Relaxed surfaces of ZrHfO4 (P2/c)

Miller indices refer to the conventional cell with roughly a = 4.9 Å, b = 5.8 Å, c = 5.3 Å, beta = 90.0°. A slab's termination, or an adsorbate's site, needn't be the most stable one. Unless it was free, the lattice is the bulk crystal's, which may come from another functional.

A (010) slab (4 Hf, 16 O and 4 Zr atoms), relaxed in r2SCAN:
24
Lattice="4.9461 0 0 0.0514 5.2289 0 0 0 25.2599" pbc="T T F"
O 3.755 2.765 7.54
O 1.269 5.079 7.54
Zr 0.013 1.307 8.226
Hf 2.512 3.922 8.624
O 3.609 0.289 9.249
O 1.363 2.326 9.249
O 3.642 2.935 10.34
O 1.382 4.908 10.34
Hf 2.486 1.307 10.869
Zr 0.039 3.922 11.527
O 3.82 0.38 12.062
O 1.152 2.234 12.062
O 3.846 2.995 13.198
O 1.177 4.848 13.198
Zr 0.013 1.307 13.733
Hf 2.512 3.922 14.391
O 3.616 0.321 14.92
O 1.356 2.294 14.92
O 3.635 2.903 16.011
O 1.388 4.94 16.011
Hf 2.486 1.307 16.635
Zr 0.039 3.922 17.034
O 3.729 0.15 17.72
O 1.243 2.464 17.72

A (010) slab with F added as an adsorbate (1 F, 8 Hf, 32 O and 8 Zr atoms, net moment 1 μB), relaxed in r2SCAN with the first 30 atoms held:
49
Lattice="-4.8948 5.2289 0 -4.9975 -5.2289 0 0 0 25.2599" pbc="T T F"
O -6.189 -2.464 6.29
O -8.675 -0.15 6.29
O -3.729 -0.15 6.29
O -6.138 2.765 6.29
Zr -4.985 -3.922 6.976
Zr -4.933 1.307 6.976
Hf -7.432 -1.307 7.374
Hf -2.486 -1.307 7.374
O -3.635 -2.903 7.999
O -6.283 0.289 7.999
O -1.337 0.289 7.999
O -3.584 2.326 7.999
O -6.302 -2.294 9.09
O -8.562 -0.321 9.09
O -3.616 -0.321 9.09
O -6.251 2.935 9.09
Hf -7.406 1.307 9.619
Hf -2.46 1.307 9.619
Zr -4.959 -1.307 10.277
Zr -4.908 3.922 10.277
O -3.846 -2.995 10.812
O -6.072 0.38 10.812
O -1.126 0.38 10.812
O -3.795 2.234 10.812
O -6.098 -2.234 11.948
O -8.766 -0.38 11.948
O -3.82 -0.38 11.948
O -6.046 2.995 11.948
Zr -4.985 -3.922 12.483
Zr -4.933 1.307 12.483
Hf -2.465 -1.23 13.121
Hf -7.425 -1.296 13.184
O -3.724 -2.819 13.696
O -1.211 0.264 13.723
O -6.314 0.401 13.663
O -3.614 2.327 13.689
O -3.674 -0.183 14.61
O -8.595 -0.146 14.68
O -6.347 3.013 14.768
O -6.475 -2.174 14.954
Hf -7.506 1.441 15.269
Hf -2.866 1.53 15.602
Zr -5.163 4.339 15.682
Zr -4.855 -1.254 15.808
O -3.777 -2.757 16.477
O -6.498 -0.004 16.474
O -1.377 0.508 16.502
O -4.013 2.91 16.467
F -4.077 0.269 17.013

A (010) slab with F added as an adsorbate (1 F, 8 Hf, 32 O and 8 Zr atoms, net moment 1 μB), relaxed in r2SCAN with the first 30 atoms held:
49
Lattice="-4.8948 5.2289 0 -4.9975 -5.2289 0 0 0 25.2599" pbc="T T F"
O -6.189 -2.464 6.29
O -8.675 -0.15 6.29
O -3.729 -0.15 6.29
O -6.138 2.765 6.29
Zr -4.985 -3.922 6.976
Zr -4.933 1.307 6.976
Hf -7.432 -1.307 7.374
Hf -2.486 -1.307 7.374
O -3.635 -2.903 7.999
O -6.283 0.289 7.999
O -1.337 0.289 7.999
O -3.584 2.326 7.999
O -6.302 -2.294 9.09
O -8.562 -0.321 9.09
O -3.616 -0.321 9.09
O -6.251 2.935 9.09
Hf -7.406 1.307 9.619
Hf -2.46 1.307 9.619
Zr -4.959 -1.307 10.277
Zr -4.908 3.922 10.277
O -3.846 -2.995 10.812
O -6.072 0.38 10.812
O -1.126 0.38 10.812
O -3.795 2.234 10.812
O -6.098 -2.234 11.948
O -8.766 -0.38 11.948
O -3.82 -0.38 11.948
O -6.046 2.995 11.948
Zr -4.985 -3.922 12.483
Zr -4.933 1.307 12.483
Hf -7.444 -1.359 13.159
Hf -2.482 -1.258 13.161
O -3.637 -2.918 13.621
O -6.298 0.328 13.648
O -1.361 0.386 13.68
O -3.581 2.255 13.676
O -8.604 -0.321 14.701
O -3.624 -0.284 14.842
O -6.275 2.947 14.769
O -6.342 -2.219 14.891
Hf -7.396 1.276 15.198
Hf -2.424 1.33 15.442
Zr -4.904 3.921 15.83
Zr -5.029 -1.078 16.024
O -4.068 -3.03 16.197
O -1.208 0.136 16.499
O -6.332 0.348 16.511
O -3.722 2.45 16.494
F -4.26 -1.141 17.793

A (010) slab with F added as an adsorbate (1 F, 8 Hf, 32 O and 8 Zr atoms, net moment 1 μB), relaxed in r2SCAN with the first 30 atoms held:
49
Lattice="-4.8948 5.2289 0 -4.9975 -5.2289 0 0 0 25.2599" pbc="T T F"
O -6.189 -2.464 6.29
O -8.675 -0.15 6.29
O -3.729 -0.15 6.29
O -6.138 2.765 6.29
Zr -4.985 -3.922 6.976
Zr -4.933 1.307 6.976
Hf -7.432 -1.307 7.374
Hf -2.486 -1.307 7.374
O -3.635 -2.903 7.999
O -6.283 0.289 7.999
O -1.337 0.289 7.999
O -3.584 2.326 7.999
O -6.302 -2.294 9.09
O -8.562 -0.321 9.09
O -3.616 -0.321 9.09
O -6.251 2.935 9.09
Hf -7.406 1.307 9.619
Hf -2.46 1.307 9.619
Zr -4.959 -1.307 10.277
Zr -4.908 3.922 10.277
O -3.846 -2.995 10.812
O -6.072 0.38 10.812
O -1.126 0.38 10.812
O -3.795 2.234 10.812
O -6.098 -2.234 11.948
O -8.766 -0.38 11.948
O -3.82 -0.38 11.948
O -6.046 2.995 11.948
Zr -4.985 -3.922 12.483
Zr -4.933 1.307 12.483
Hf -7.45 -1.338 13.175
Hf -2.473 -1.309 13.172
O -3.713 -2.918 13.693
O -6.063 0.108 13.741
O -1.246 0.297 13.709
O -3.794 2.462 13.713
O -3.464 -0.179 14.739
O -6.35 2.715 14.662
O -6.343 -2.301 14.831
O -8.495 -0.348 14.828
Zr -5.226 -0.78 15.54
Hf -7.811 1.511 15.511
Hf -1.957 1.01 15.612
Zr -4.67 3.39 15.621
F -4.871 -3.779 16.373
O -3.679 -1.978 16.482
O -1.099 -0.596 16.476
O -6.354 0.536 16.477
O -3.456 2.04 16.487

A (010) slab (8 Hf, 32 O and 8 Zr atoms), relaxed in r2SCAN with the first 30 atoms held:
48
Lattice="-4.8948 5.2289 0 -4.9975 -5.2289 0 0 0 25.2599" pbc="T T F"
O -6.189 -2.464 6.29
O -8.675 -0.15 6.29
O -3.729 -0.15 6.29
O -6.138 2.765 6.29
Zr -4.985 -3.922 6.976
Zr -4.933 1.307 6.976
Hf -7.432 -1.307 7.374
Hf -2.486 -1.307 7.374
O -3.635 -2.903 7.999
O -6.283 0.289 7.999
O -1.337 0.289 7.999
O -3.584 2.326 7.999
O -6.302 -2.294 9.09
O -8.562 -0.321 9.09
O -3.616 -0.321 9.09
O -6.251 2.935 9.09
Hf -7.406 1.307 9.619
Hf -2.46 1.307 9.619
Zr -4.959 -1.307 10.277
Zr -4.908 3.922 10.277
O -3.846 -2.995 10.812
O -6.072 0.38 10.812
O -1.126 0.38 10.812
O -3.795 2.234 10.812
O -6.098 -2.234 11.948
O -8.766 -0.38 11.948
O -3.82 -0.38 11.948
O -6.046 2.995 11.948
Zr -4.985 -3.922 12.483
Zr -4.933 1.307 12.483
Hf -7.432 -1.308 13.147
Hf -2.485 -1.307 13.153
O -6.272 0.328 13.645
O -3.592 2.284 13.645
O -3.816 -2.781 13.745
O -1.154 0.167 13.745
O -3.574 -0.266 14.744
O -6.289 2.876 14.743
O -6.397 -2.366 14.782
O -8.464 -0.251 14.783
Hf -7.134 1.134 15.474
Hf -2.725 1.475 15.472
Zr -4.754 -1.608 15.651
Zr -5.107 4.216 15.651
O -5.881 -0.073 16.417
O -3.978 2.682 16.416
O -3.575 -2.966 16.502
O -1.39 0.346 16.502

A (010) slab (8 Hf, 32 O and 8 Zr atoms), relaxed in HSE06+D4 with the first 30 atoms held:
48
Lattice="-4.8948 5.2289 0 -4.9975 -5.2289 0 0 0 25.2599" pbc="T T F"
O -6.189 -2.464 6.29
O -8.675 -0.15 6.29
O -3.729 -0.15 6.29
O -6.138 2.765 6.29
Zr -4.985 -3.922 6.976
Zr -4.933 1.307 6.976
Hf -7.432 -1.307 7.374
Hf -2.486 -1.307 7.374
O -3.635 -2.903 7.999
O -6.283 0.289 7.999
O -1.337 0.289 7.999
O -3.584 2.326 7.999
O -6.302 -2.294 9.09
O -8.562 -0.321 9.09
O -3.616 -0.321 9.09
O -6.251 2.935 9.09
Hf -7.406 1.307 9.619
Hf -2.46 1.307 9.619
Zr -4.959 -1.307 10.277
Zr -4.908 3.922 10.277
O -3.846 -2.995 10.812
O -6.072 0.38 10.812
O -1.126 0.38 10.812
O -3.795 2.234 10.812
O -6.098 -2.234 11.948
O -8.766 -0.38 11.948
O -3.82 -0.38 11.948
O -6.046 2.995 11.948
Zr -4.985 -3.922 12.483
Zr -4.933 1.307 12.483
Hf -7.432 -1.307 13.13
Hf -2.486 -1.307 13.13
O -3.638 -2.944 13.647
O -6.28 0.33 13.647
O -1.334 0.33 13.647
O -3.587 2.284 13.647
O -6.308 -2.323 14.746
O -8.556 -0.292 14.746
O -3.61 -0.292 14.746
O -6.256 2.906 14.746
Hf -7.406 1.307 15.358
Hf -2.46 1.307 15.358
Zr -4.959 -1.307 15.759
Zr -4.908 3.922 15.759
O -3.761 -2.757 16.432
O -6.157 0.143 16.432
O -1.21 0.143 16.432
O -3.71 2.472 16.432

A (010) slab with F added as an adsorbate (1 F, 8 Hf, 32 O and 8 Zr atoms, net moment 1 μB), relaxed in HSE06+D4 with the first 30 atoms held:
49
Lattice="-4.8948 5.2289 0 -4.9975 -5.2289 0 0 0 25.2599" pbc="T T F"
O -6.189 -2.464 6.29
O -8.675 -0.15 6.29
O -3.729 -0.15 6.29
O -6.138 2.765 6.29
Zr -4.985 -3.922 6.976
Zr -4.933 1.307 6.976
Hf -7.432 -1.307 7.374
Hf -2.486 -1.307 7.374
O -3.635 -2.903 7.999
O -6.283 0.289 7.999
O -1.337 0.289 7.999
O -3.584 2.326 7.999
O -6.302 -2.294 9.09
O -8.562 -0.321 9.09
O -3.616 -0.321 9.09
O -6.251 2.935 9.09
Hf -7.406 1.307 9.619
Hf -2.46 1.307 9.619
Zr -4.959 -1.307 10.277
Zr -4.908 3.922 10.277
O -3.846 -2.995 10.812
O -6.072 0.38 10.812
O -1.126 0.38 10.812
O -3.795 2.234 10.812
O -6.098 -2.234 11.948
O -8.766 -0.38 11.948
O -3.82 -0.38 11.948
O -6.046 2.995 11.948
Zr -4.985 -3.922 12.483
Zr -4.933 1.307 12.483
Hf -2.462 -1.228 13.106
Hf -7.425 -1.295 13.176
O -3.715 -2.827 13.669
O -1.206 0.261 13.703
O -6.31 0.405 13.657
O -3.61 2.318 13.669
O -3.676 -0.189 14.597
O -8.598 -0.144 14.656
O -6.351 3.018 14.75
O -6.469 -2.173 14.933
Hf -7.516 1.448 15.232
Hf -2.863 1.534 15.577
Zr -5.162 4.339 15.647
Zr -4.856 -1.253 15.783
O -3.791 -2.748 16.433
O -4.023 2.913 16.427
O -6.513 -0.006 16.471
O -1.376 0.494 16.46
F -4.094 0.267 16.982
